Relaxed surfaces of YScO2 (R-3m)

Miller indices refer to the conventional cell with roughly a = 3.6 Å, c = 18.4 Å. A slab's termination, or an adsorbate's site, needn't be the most stable one. Unless it was free, the lattice is the bulk crystal's, which may come from another functional.

A (10-17) slab (28 O, 14 Sc and 14 Y atoms), relaxed in r2SCAN with the first 26 atoms held:
56
Lattice="7.1181 0 0 -1.7795 9.4252 0 0 0 30.3255" pbc="T T F"
Y 1.78 4.721 12.174
Y 5.339 4.721 12.174
O 1.78 6.957 12.715
O 5.339 6.957 12.715
Sc 1.78 1.185 13.171
Sc 5.339 1.185 13.171
O 0 4.838 13.626
O 3.559 4.838 13.626
Y 0 7.073 14.167
Y 3.559 7.073 14.167
O 0 9.309 14.707
O 3.559 9.309 14.707
Sc 0 3.537 15.163
Sc 3.559 3.537 15.163
O 1.78 7.19 15.619
O 5.339 7.19 15.619
Y 0 0 16.159
Y 3.559 0 16.159
O 0 2.235 16.699
O 3.559 2.235 16.699
Sc 1.78 5.889 17.155
Sc 5.339 5.889 17.155
O 1.78 0.117 17.611
O 5.339 0.117 17.611
Y 1.78 2.352 18.151
Y 5.339 2.352 18.151
Y 5.328 0.002 8.487
Y 0 8.227 8.66
O 5.625 6.421 8.879
O 1.5 6.467 8.949
Sc 0.028 5.138 9.001
Sc 3.56 6.018 9.181
O 0.147 0.047 9.407
O 3.385 0.123 9.402
Y 3.583 2.246 10.329
Y -0.031 2.075 10.483
O 3.566 4.704 10.658
O -0.003 4.455 10.788
Sc 1.862 8.31 11.228
Sc 5.235 8.27 11.22
O 1.829 2.498 11.579
O 5.272 2.57 11.653
O -0.001 6.54 18.323
O 3.558 6.541 18.324
O 1.779 4.522 18.752
O 5.339 4.523 18.754
Sc 0 8.381 19.243
Sc 3.559 8.383 19.243
O 0 2.58 19.624
O 3.559 2.581 19.623
Y 0 4.801 19.888
Y 3.558 4.801 19.887
O 1.779 8.804 20.082
O 5.339 8.803 20.082
Sc 0 1.156 20.954
Sc 3.559 1.157 20.955

A (0001) slab (12 O, 6 Sc and 6 Y atoms), relaxed in r2SCAN with the first 12 atoms held:
24
Lattice="3.5591 0 0 0 6.1645 0 0 0 33.5755" pbc="T T F"
O 0 2.055 13.742
O 1.78 5.137 13.742
Y 0 0 14.774
Y 1.78 3.082 14.774
O 1.78 1.027 15.807
O 0 4.11 15.807
Sc 1.78 1.027 17.82
Sc 0 4.11 17.82
O 1.78 1.027 19.834
O 0 4.11 19.834
Y 0 2.055 20.866
Y 1.78 5.137 20.866
O 0 6.115 7.812
Y 1.78 0.926 8.596
Y 0 4.201 8.793
O 0 2.119 9.67
O 1.78 5.075 9.73
Sc 0 2.046 11.701
Sc 1.78 5.15 11.761
O 0 0.013 21.918
O 1.78 3.067 21.947
Sc 0 0.071 23.871
Sc 1.78 2.937 23.913
O 0 2.041 24.259

A (21-34) slab (20 O, 10 Sc and 10 Y atoms), relaxed in r2SCAN:
40
Lattice="6.4291 0 0 1.9703 9.208 0 0 0 26.4546" pbc="T T F"
Y 6.252 2.723 8.292
Sc 3.964 7.298 8.252
O 2.185 7.588 8.749
O 5.053 1.115 8.801
Sc 3.167 1.295 9.349
Y 7.208 6.069 9.475
O 1.233 1.799 9.634
O 4.912 6.523 9.757
O 6.129 4.099 9.89
Y 6.334 0.009 10.351
Sc 4.181 4.654 10.406
O 2.249 5.099 10.82
O 7.095 7.462 11.139
Sc 5.115 7.839 11.434
Y 1.081 3.206 11.524
O 3.238 8.25 11.988
O 6.125 1.476 12.106
Sc 4.207 1.893 12.649
Y 1.988 6.464 12.718
O 2.285 2.261 13.222
O 7.1 4.672 13.233
Y 0.968 0.47 13.737
Sc 5.177 5.041 13.806
O 3.26 5.458 14.349
O 8.117 7.891 14.467
Y 1.874 3.728 14.931
Sc 6.24 8.302 15.021
O 4.26 8.679 15.315
O 0.707 1.834 15.634
Sc 5.203 2.279 16.049
Y 3.051 6.925 16.104
O 3.255 2.834 16.565
O 4.472 0.411 16.698
O 1.722 5.135 16.821
Y 2.176 0.865 16.98
Sc 6.218 5.639 17.105
O 4.332 5.819 17.654
O 2.74 8.554 17.706
Y 3.132 4.211 18.163
Sc 7.391 8.843 18.203

A (10-11) slab (10 O, 5 Sc and 5 Y atoms), relaxed in r2SCAN with the first 8 atoms held:
20
Lattice="3.5591 0 0 -1.7795 6.1779 0 0 0 29.3118" pbc="T T F"
O 1.78 5.843 11.874
Sc 1.78 3.858 12.209
O 1.78 1.873 12.544
Y 0 1.025 13.729
O 1.78 0.178 14.913
Sc 0 4.37 15.248
O 0 2.385 15.583
Y 1.78 1.538 16.768
Y 0 0.04 7.763
O 0 5.341 8.676
Sc 0 3.326 9.204
O 0 1.303 9.486
Y 1.78 0.478 10.75
O 0 0.794 18.109
O 1.78 2.961 18.499
Sc 1.78 4.977 18.489
Y 0 2.334 19.733
O 0 4.765 19.664
O 1.78 1.478 20.875
Sc 0 5.834 21.321

A (11-23) slab (28 O, 14 Sc and 14 Y atoms), relaxed in r2SCAN:
56
Lattice="6.4291 0 0 1.9703 12.1705 0 0 0 27.257" pbc="T T F"
Y 0.191 0.179 7.784
O 1.392 1.891 7.96
Sc 4.416 7.688 8.588
Sc 3.224 1.6 8.657
O 5.207 1.358 8.913
O 6.201 7.56 9.107
Y 6.648 3.143 9.484
Y 7.607 9.168 9.546
O 2.247 11.208 9.553
O 1.36 4.944 9.791
O 3.462 8.783 9.888
Sc 4.213 10.763 10.173
Sc 3.247 4.72 10.286
O 6.145 10.376 10.685
O 5.177 4.318 10.779
Y 6.456 6.224 11.004
Y 5.353 0.179 11.051
O 6.747 1.98 11.351
O 7.712 8.1 11.438
Sc 3.27 7.829 11.805
Sc 2.248 1.657 11.899
O 5.123 7.499 12.446
O 4.149 1.425 12.52
Y 5.461 3.282 12.809
Y 6.39 9.369 12.786
O 7.723 11.235 12.998
O 6.754 5.165 13.057
Sc 2.229 4.843 13.629
Sc 3.215 10.928 13.629
O 4.133 4.521 14.2
O 5.135 10.621 14.259
Y 5.427 6.404 14.448
Y 4.498 0.317 14.471
O 6.739 8.261 14.737
O 5.765 2.187 14.811
Sc 2.211 8.029 15.358
Sc 1.188 1.857 15.453
O 3.176 1.586 15.819
O 4.14 7.706 15.906
Y 5.535 9.507 16.206
Y 4.432 3.462 16.253
O 5.711 5.368 16.478
O 6.713 11.48 16.572
Sc 1.211 4.966 16.971
Sc 2.216 11.094 17.084
O 0.996 0.903 17.369
O 3.099 4.742 17.466
Y 3.281 0.518 17.711
O 4.182 10.648 17.704
Y 4.24 6.543 17.773
O 4.687 2.126 18.15
O 5.681 8.328 18.344
Sc 7.663 8.086 18.6
Sc 6.472 1.998 18.669
O 3.067 7.795 19.297
Y 4.267 9.507 19.473

A (31-45) slab (52 O, 26 Sc and 26 Y atoms), relaxed in r2SCAN:
104
Lattice="6.4291 0 0 -0.5182 24.9749 0 0 0 26.2058" pbc="T T F"
Y 6.237 2.511 7.763
Sc 4.909 10.444 8.217
Sc 1.43 22.915 8.192
O 5.007 0.989 8.423
Y 0.925 5.895 8.627
O -0.359 23.211 8.636
Y 3.815 18.288 8.684
O 3.16 10.891 8.753
Sc 3.116 1.253 8.959
Sc 5.902 13.727 9.023
O 6.064 4.207 9.112
O 1.162 1.794 9.244
O 2.564 16.784 9.34
O 4.155 14.091 9.544
Y 4.68 21.759 9.513
Y 1.823 9.301 9.56
O 2.38 22.239 9.747
Sc 4.154 4.599 9.792
O 5.908 9.828 9.768
Sc 0.692 17.047 9.9
Y 6.276 0.02 10.078
O 2.228 5.063 10.117
O 0.721 7.396 10.118
O 3.608 19.83 10.113
O 5.178 17.513 10.154
Y 2.774 12.523 10.327
Sc 5.194 7.976 10.588
O 0.457 13.092 10.588
Sc 1.668 20.449 10.576
Y 0.976 3.312 11.005
O 3.271 8.418 11.001
Y 3.802 15.798 11.014
O -0.281 20.92 10.972
O 4.562 23.318 11.003
O 1.695 10.718 11.159
Sc 2.592 23.753 11.308
Sc 6.161 11.243 11.355
O 6.066 1.639 11.694
O 4.24 11.717 11.812
O 0.689 24.183 11.813
Y 2.055 6.632 11.873
O 2.648 14.093 11.927
Y 4.953 19.125 11.891
Sc 4.146 2.076 12.191
Sc 0.693 14.511 12.216
O 0.679 4.946 12.584
O 3.632 17.425 12.617
O 2.212 2.524 12.721
O 5.214 14.991 12.693
Y 5.863 22.469 12.679
Y 3.054 9.942 12.785
Sc 5.185 5.366 13.103
Sc 1.711 17.854 13.103
Y 0.887 0.791 13.421
O 1.728 8.209 13.484
Y 3.988 13.239 13.527
O 4.638 20.716 13.513
O 3.262 5.786 13.621
O -0.21 18.282 13.589
Sc 6.224 8.657 14.015
Sc 2.73 21.196 13.99
Y 1.886 4.101 14.333
Y 4.898 16.583 14.314
O 0.775 21.614 14.279
O 2.734 11.524 14.393
O 5.611 23.991 14.394
O 4.304 9.094 14.512
Sc 0.83 11.954 14.898
Sc 3.691 24.465 14.85
O 2.246 0.015 15.047
O 0.67 2.315 15.204
Y 2.964 7.421 15.201
O 5.29 12.39 15.203
O 3.703 14.788 15.233
Y -0.379 19.91 15.192
Sc 5.176 2.757 15.618
Sc 1.754 15.259 15.63
O 2.966 22.616 15.618
Y 0.648 23.184 15.879
O 3.219 3.336 16.088
O 1.712 5.67 16.089
Y 4.094 10.713 16.127
O -0.186 15.877 16.093
O 4.674 18.195 16.052
Sc 2.73 18.66 16.305
O 4.462 0.905 16.438
Sc 6.215 6.134 16.414
O 1.043 13.469 16.459
Y 2.117 1.432 16.645
Y 5.171 13.949 16.693
O 5.696 21.616 16.661
O 0.859 18.923 16.865
O 2.779 8.939 16.961
O 4.306 6.525 17.094
Sc 0.824 9.48 17.246
Sc 3.949 21.981 17.183
Y 6.036 17.419 17.522
O 0.263 24.817 17.453
Y 3.016 4.838 17.579
O 3.781 12.496 17.569
O 5.363 9.744 17.783
Sc 5.461 0.289 17.988
Sc 1.992 12.793 18.014
Y 4.132 8.222 18.443

A (10-10) slab (20 O, 10 Sc and 10 Y atoms), relaxed in r2SCAN:
40
Lattice="3.5591 0 0 0 18.2755 0 0 0 24.5467" pbc="T T F"
Sc 0 8.877 7.615
O 0 6.983 7.686
Y 0 0.05 7.759
O 1.78 17.215 8.397
Y 1.78 5.953 8.612
O 1.78 13.228 8.889
Sc 1.78 15.166 8.892
O 0 9.631 9.417
O 0 4.916 9.612
O 0 0.868 9.703
Sc 0 2.929 9.768
Y 0 12.176 9.823
O 1.78 7.123 10.454
Sc 1.78 9.237 10.552
Y 1.78 18.094 10.786
O 1.78 11.219 10.859
Y 0 6.159 11.657
Sc 0 15.207 11.823
O 0 13.163 11.862
O 0 17.247 11.871
O 1.78 1.028 12.676
Sc 1.78 3.068 12.724
O 1.78 5.112 12.684
Y 1.78 12.116 12.89
O 0 7.056 13.688
Y 0 0.181 13.761
Sc 0 9.039 13.995
O 0 11.153 14.093
Y 1.78 6.099 14.723
Sc 1.78 15.346 14.779
O 1.78 17.408 14.844
O 1.78 13.359 14.934
O 1.78 8.645 15.13
Sc 0 3.109 15.655
O 0 5.047 15.658
Y 0 12.323 15.935
O 0 1.061 16.15
Y 1.78 18.225 16.787
Sc 1.78 9.399 16.931
O 1.78 11.292 16.86

A (02-21) slab (28 O, 14 Sc and 14 Y atoms), relaxed in r2SCAN:
56
Lattice="3.5591 0 0 0 24.4538 0 0 0 26.0497" pbc="T T F"
O 1.78 23.151 7.583
Y 0 24.339 7.749
O 0 6.835 8.095
Sc 0 8.734 8.172
O 1.78 19.434 8.409
Sc 1.78 21.373 8.599
Y 1.78 5.737 8.93
Y 0 18.393 9.293
O 0 0.578 9.732
O 0 4.646 9.911
O 1.78 13.11 9.917
Sc 0 2.638 9.964
O 0 9.414 10.017
O 1.78 17.087 10.035
Sc 1.78 15.06 10.209
Y 0 11.962 10.697
O 1.78 6.841 10.817
Sc 1.78 8.935 11.069
Y 1.78 24.239 11.08
O 0 19.142 11.331
Sc 0 21.214 11.551
O 1.78 10.865 11.659
Y 0 5.786 11.957
O 0 23.196 11.953
Y 1.78 17.957 12.321
O 1.78 4.653 12.846
O 0 12.78 12.797
Sc 1.78 2.603 13.025
Sc 0 14.83 13.025
O 1.78 0.554 13.203
O 0 16.881 13.253
Y 1.78 11.704 13.729
O 0 6.465 14.097
Y 0 23.875 14.093
O 1.78 18.796 14.391
Sc 0 8.447 14.499
O 0 10.519 14.719
Y 1.78 5.422 14.97
Sc 1.78 20.726 14.98
O 1.78 22.819 15.232
Y 0 17.699 15.353
Sc 1.78 14.601 15.841
O 1.78 12.574 16.015
O 0 20.246 16.033
O 0 0.561 16.139
Sc 0 2.569 16.085
O 1.78 16.551 16.132
O 0 4.629 16.318
Y 0 11.267 16.757
Y 1.78 23.924 17.12
Sc 1.78 8.288 17.451
O 1.78 10.227 17.641
Sc 0 20.927 17.877
O 0 22.826 17.955
Y 0 5.321 18.301
O 1.78 6.51 18.466

A (01-11) slab (44 O, 22 Sc and 22 Y atoms), relaxed in r2SCAN:
88
Lattice="3.5591 0 0 0 37.0672 0 0 0 26.4442" pbc="T T F"
O 0 13.22 7.802
Y 0 0.125 7.88
O 1.78 32.018 7.941
Sc 0 15.101 8.029
O 1.78 36.005 8.345
Sc 1.78 33.924 8.379
Y 1.78 12.122 8.652
Y 0 30.929 8.73
O 1.78 25.616 8.85
O 0 6.999 8.942
Sc 1.78 27.533 9.346
Sc 0 8.912 9.406
O 0 10.922 9.427
O 1.78 29.551 9.36
Y 0 24.523 9.623
Y 1.78 5.902 9.691
O 0 15.562 9.939
O 0 0.569 9.951
O 1.78 19.159 9.984
Sc 0 2.6 10.288
Sc 1.78 21.093 10.331
O 1.78 23.128 10.267
O 0 4.585 10.437
O 1.78 12.919 10.654
Y 0 17.99 10.739
Y 1.78 36.433 10.838
Sc 1.78 14.981 10.945
O 0 31.381 10.869
Sc 0 33.404 11.219
Y 0 11.738 11.705
O 1.78 16.857 11.651
Y 1.78 30.126 11.695
O 0 35.351 11.719
O 1.78 6.513 11.822
O 0 25.016 11.753
Sc 0 27.04 12.137
Sc 1.78 8.546 12.185
O 1.78 10.567 12.494
Y 1.78 23.762 12.575
O 0 29.013 12.586
Y 0 5.279 12.678
O 1.78 0.133 12.944
O 0 18.69 12.873
Sc 1.78 2.141 13.244
Sc 0 20.691 13.2
O 0 22.699 13.5
O 1.78 4.141 13.572
Y 1.78 17.553 13.766
O 1.78 30.886 13.858
Y 0 36.137 13.87
O 0 12.265 13.95
Sc 0 14.286 14.259
Sc 1.78 32.859 14.307
O 0 16.319 14.622
Y 1.78 11.094 14.739
O 1.78 24.549 14.725
Y 0 29.773 14.749
O 1.78 34.883 14.691
O 0 5.975 14.793
Sc 1.78 26.495 15.225
Sc 0 7.851 15.499
Y 0 23.466 15.606
O 1.78 28.519 15.575
Y 1.78 4.842 15.705
O 0 9.913 15.79
O 1.78 18.247 16.007
Sc 0 1.739 16.114
Sc 1.78 20.232 16.156
O 0 36.771 16.177
O 0 3.673 16.46
O 1.78 7.27 16.505
O 1.78 22.263 16.493
Y 0 16.93 16.753
Y 1.78 35.376 16.821
O 1.78 11.91 17.018
Sc 1.78 13.92 17.038
O 0 30.349 17.085
Sc 0 32.366 17.099
O 1.78 15.833 17.502
O 0 34.283 17.594
Y 1.78 28.97 17.715
Y 0 10.71 17.792
O 0 23.895 18.099
Sc 0 25.975 18.066
Sc 1.78 7.731 18.415
O 0 27.881 18.503
O 1.78 9.612 18.642
Y 1.78 22.707 18.564

A (01-11) slab (22 O, 11 Sc and 11 Y atoms), relaxed in r2SCAN with the first 16 atoms held:
44
Lattice="3.5591 0 0 -1.7795 18.5336 0 0 0 26.2724" pbc="T T F"
Sc 1.78 14.847 11.196
O 1.78 16.832 11.531
Y 0 11.672 11.702
O 1.78 6.513 11.874
Sc 1.78 8.498 12.209
O 1.78 10.483 12.544
Y 0 5.324 12.716
O 1.78 0.164 12.887
Sc 1.78 2.149 13.222
O 1.78 4.134 13.557
Y 1.78 17.508 13.729
O 0 12.349 13.9
Sc 0 14.334 14.235
O 0 16.319 14.57
Y 1.78 11.16 14.742
O 0 6 14.913
Y 0 0.115 7.799
O 0 13.461 7.909
Sc 0 15.375 8.303
O 0 17.474 8.327
Y 1.78 12.371 8.705
O 0 7.068 8.958
Sc 0 8.99 9.398
O 0 11.014 9.374
Y 1.78 5.964 9.714
O 0 0.638 9.855
Sc 0 2.662 10.244
O 0 4.644 10.463
Y 0 17.975 10.742
O 1.78 12.848 10.84
Sc 0 7.889 15.567
Y 1.78 4.824 15.733
O 0 9.976 15.754
Sc 0 1.723 16.048
O 1.78 18.233 15.979
O 0 3.645 16.461
O 1.78 7.35 16.561
Y 0 16.904 16.708
O 1.78 11.949 16.961
Sc 1.78 13.95 17.091
O 1.78 15.871 17.536
Y 0 10.774 17.784
Sc 1.78 7.825 18.463
O 1.78 9.711 18.665
